Relaxed structures from a DFT study of these cases:
- HfCl4 adsorbed on a full inhibitor layer of tris(dimethylamino)(methyl)silane (bound by SiMe(NMe2)3 → SiC5H15N2* + C2H6N*; 1.3 per nm²) on bare W(110)
- the reaction HfCl4 → HfCl3* + Cl* at a full inhibitor layer of tris(dimethylamino)(methyl)silane (bound by SiMe(NMe2)3 → SiC5H15N2* + C2H6N*; 1.3 per nm²) on bare W(110)
- the reaction [C2H6N]* + HfCl4 → Cl* + [C2H6N]HfCl3 at a full inhibitor layer of tris(dimethylamino)(methyl)silane (bound by SiMe(NMe2)3 → SiC5H15N2* + C2H6N*; 1.3 per nm²) on bare W(110)
- HfCl4 adsorbed on a full inhibitor layer of tris(dimethylamino)(methyl)silane (bound by SiMe(NMe2)3 → SiC5H15N2* + C2H6N*; 1.3 per nm²), less one molecule per cell, on bare W(110)
- the reaction HfCl4 → HfCl3* + Cl* at a full inhibitor layer of tris(dimethylamino)(methyl)silane (bound by SiMe(NMe2)3 → SiC5H15N2* + C2H6N*; 1.3 per nm²), less one molecule per cell, on bare W(110)

They can include metastable forms and reference structures, such as a clean host or a free molecule. Learned potentials proposed many of the starting structures, and made any amorphous part.

A slab (C7H21N3SiW84), relaxed in r2SCAN+rVV10 with the first 42 atoms held:
116
Lattice="12.9382 0 0 -5.9863 11.47 0 0 0 25" pbc="T T F"
W 3.862 0.273 6
W 11.586 0.819 6
W 6.373 1.365 6
W 1.159 1.912 6
W 8.883 2.458 6
W 3.669 3.004 6
W -1.545 3.55 6
W 6.179 4.096 6
W 0.965 4.643 6
W 8.69 5.189 6
W 3.476 5.735 6
W -1.738 6.281 6
W 5.986 6.827 6
W 0.772 7.374 6
W 8.497 7.92 6
W 3.283 8.466 6
W -1.931 9.012 6
W 5.793 9.558 6
W 0.579 10.104 6
W -4.635 10.651 6
W 3.09 11.197 6
W 0 0 8.235
W 7.724 0.546 8.235
W 2.51 1.092 8.235
W 10.235 1.639 8.235
W 5.021 2.185 8.235
W -0.193 2.731 8.235
W 7.531 3.277 8.235
W 2.317 3.823 8.235
W 10.042 4.37 8.235
W 4.828 4.916 8.235
W -0.386 5.462 8.235
W 7.338 6.008 8.235
W 2.124 6.554 8.235
W -3.09 7.101 8.235
W 4.635 7.647 8.235
W -0.579 8.193 8.235
W 7.145 8.739 8.235
W 1.931 9.285 8.235
W -3.283 9.832 8.235
W 4.441 10.378 8.235
W -0.772 10.924 8.235
W 3.861 0.27 10.477
W 11.595 0.84 10.467
W 6.372 1.359 10.471
W 1.161 1.913 10.469
W 8.893 2.473 10.477
W 3.67 2.999 10.47
W -1.539 3.565 10.479
W 6.18 4.093 10.459
W 0.97 4.627 10.473
W 8.692 5.19 10.475
W 3.481 5.747 10.47
W -1.75 6.276 10.473
W 5.991 6.839 10.484
W 0.772 7.37 10.467
W 8.5 7.925 10.47
W 3.276 8.462 10.474
W -1.931 9.013 10.466
W 5.787 9.548 10.48
W 0.576 10.102 10.477
W -4.64 10.64 10.474
W 3.086 11.194 10.463
W 7.706 0.546 12.634
W 2.525 1.078 12.623
W 10.228 1.647 12.598
W 5.022 2.173 12.635
W 7.517 3.264 12.613
W 2.337 3.831 12.606
W 4.842 4.915 12.616
W 7.346 5.984 12.6
W 2.141 6.566 12.636
W -3.095 7.119 12.608
W -0.58 8.193 12.629
W 1.928 9.279 12.63
W -3.302 9.827 12.637
W 4.424 10.416 12.598
W -5.978 11.467 12.602
W -0.377 5.473 12.658
W 4.652 7.626 12.73
W 7.109 8.76 12.736
W -0.772 10.921 12.65
W -0.179 2.699 12.773
W 10.031 4.362 12.789
N 5.836 8.232 14.476
H 4.949 10.172 14.791
Si -0.959 4.422 14.877
H 6.659 6.299 14.858
N -0.152 2.772 15.065
N 10.149 4.362 15.087
H 1.731 3.775 15.194
H 11.231 1.351 15.345
H 9.604 2.319 15.32
H -2.768 6.489 15.266
H 1.782 2.014 15.427
C 6.298 7.184 15.402
C 5.322 9.298 15.352
H 8.603 5.707 15.537
C 1.207 2.92 15.637
H -0.089 0.78 15.707
C 9.675 5.62 15.709
C -0.761 1.642 15.79
C 9.443 3.28 15.799
H 8.367 3.475 15.752
H 5.474 6.828 16.033
H 7.105 7.565 16.039
H 4.498 8.922 15.969
H 6.119 9.688 16
H 0.74 5.489 16.346
C -0.346 5.4 16.377
H -0.747 6.412 16.36
H 1.154 3.074 16.722
H 9.872 5.616 16.788
H -0.897 1.885 16.852
H 9.751 3.237 16.852
H -0.632 4.923 17.322

A slab (C7Cl4H21HfN3SiW84), relaxed in r2SCAN+rVV10 with the first 42 atoms held:
121
Lattice="12.9382 0 0 -5.9863 11.47 0 0 0 25" pbc="T T F"
W 3.862 0.273 6
W 11.586 0.819 6
W 6.373 1.365 6
W 1.159 1.912 6
W 8.883 2.458 6
W 3.669 3.004 6
W -1.545 3.55 6
W 6.179 4.096 6
W 0.965 4.643 6
W 8.69 5.189 6
W 3.476 5.735 6
W -1.738 6.281 6
W 5.986 6.827 6
W 0.772 7.374 6
W 8.497 7.92 6
W 3.283 8.466 6
W -1.931 9.012 6
W 5.793 9.558 6
W 0.579 10.104 6
W -4.635 10.651 6
W 3.09 11.197 6
W 0 0 8.235
W 7.724 0.546 8.235
W 2.51 1.092 8.235
W 10.235 1.639 8.235
W 5.021 2.185 8.235
W -0.193 2.731 8.235
W 7.531 3.277 8.235
W 2.317 3.823 8.235
W 10.042 4.37 8.235
W 4.828 4.916 8.235
W -0.386 5.462 8.235
W 7.338 6.008 8.235
W 2.124 6.554 8.235
W -3.09 7.101 8.235
W 4.635 7.647 8.235
W -0.579 8.193 8.235
W 7.145 8.739 8.235
W 1.931 9.285 8.235
W -3.283 9.832 8.235
W 4.441 10.378 8.235
W -0.772 10.924 8.235
W 1.151 1.923 10.45
W 3.869 0.283 10.472
W 11.598 0.84 10.471
W 6.369 1.351 10.471
W 8.896 2.478 10.475
W 3.672 2.998 10.478
W -1.543 3.57 10.481
W 6.173 4.081 10.471
W 0.967 4.625 10.476
W 8.69 5.201 10.475
W 3.477 5.744 10.471
W -1.752 6.276 10.478
W 5.987 6.844 10.489
W 0.767 7.362 10.469
W 8.495 7.926 10.487
W 3.274 8.46 10.474
W -1.929 9.011 10.469
W 5.778 9.546 10.481
W 0.585 10.099 10.459
W -4.652 10.638 10.475
W 3.091 11.199 10.455
W 12.924 0.006 12.602
W 7.747 0.556 12.612
W 2.506 1.084 12.633
W 10.236 1.646 12.593
W 7.52 3.258 12.589
W 2.337 3.838 12.608
W 4.833 4.912 12.611
W 7.322 5.955 12.598
W 2.13 6.552 12.627
W -3.126 7.11 12.634
W -0.571 8.168 12.639
W 1.972 9.277 12.587
W -3.3 9.92 12.629
W 4.439 10.406 12.603
W -0.402 5.475 12.664
W 4.646 7.613 12.742
W -0.691 10.885 12.651
W 5 2.143 12.799
W -0.169 2.711 12.76
W 10.027 4.37 12.802
W 7.067 8.737 12.8
N 5.752 8.175 14.514
Cl -3.951 8.604 14.612
H 4.862 10.11 14.834
Si -1.043 4.397 14.877
H 6.603 6.253 14.874
Hf 3.814 0.224 14.983
Cl -0.58 9.769 15.024
H 9.769 2.055 15.133
N -0.102 2.835 15.067
N 10.08 4.164 15.088
H 1.657 4.046 15.165
H 11.446 1.261 15.389
H 1.903 2.3 15.369
Cl 5.068 2.275 15.405
C 6.182 7.104 15.428
C 5.265 9.25 15.395
H -3.053 6.242 15.482
H 8.398 3.027 15.623
C 1.241 3.134 15.612
H 8.401 5.295 15.637
H 0.187 0.869 15.729
C 9.49 2.954 15.683
C -0.574 1.65 15.812
C 9.476 5.297 15.825
H 5.33 6.709 15.993
H 4.463 8.878 16.043
H 6.082 9.649 16.011
H 6.936 7.475 16.133
H 0.543 5.645 16.33
H -1.029 6.415 16.349
C -0.528 5.448 16.363
H 9.784 2.848 16.735
H 1.206 3.257 16.7
H -0.71 1.885 16.875
H 9.656 5.194 16.901
Cl -3.506 11.352 16.936
H -0.761 4.945 17.309
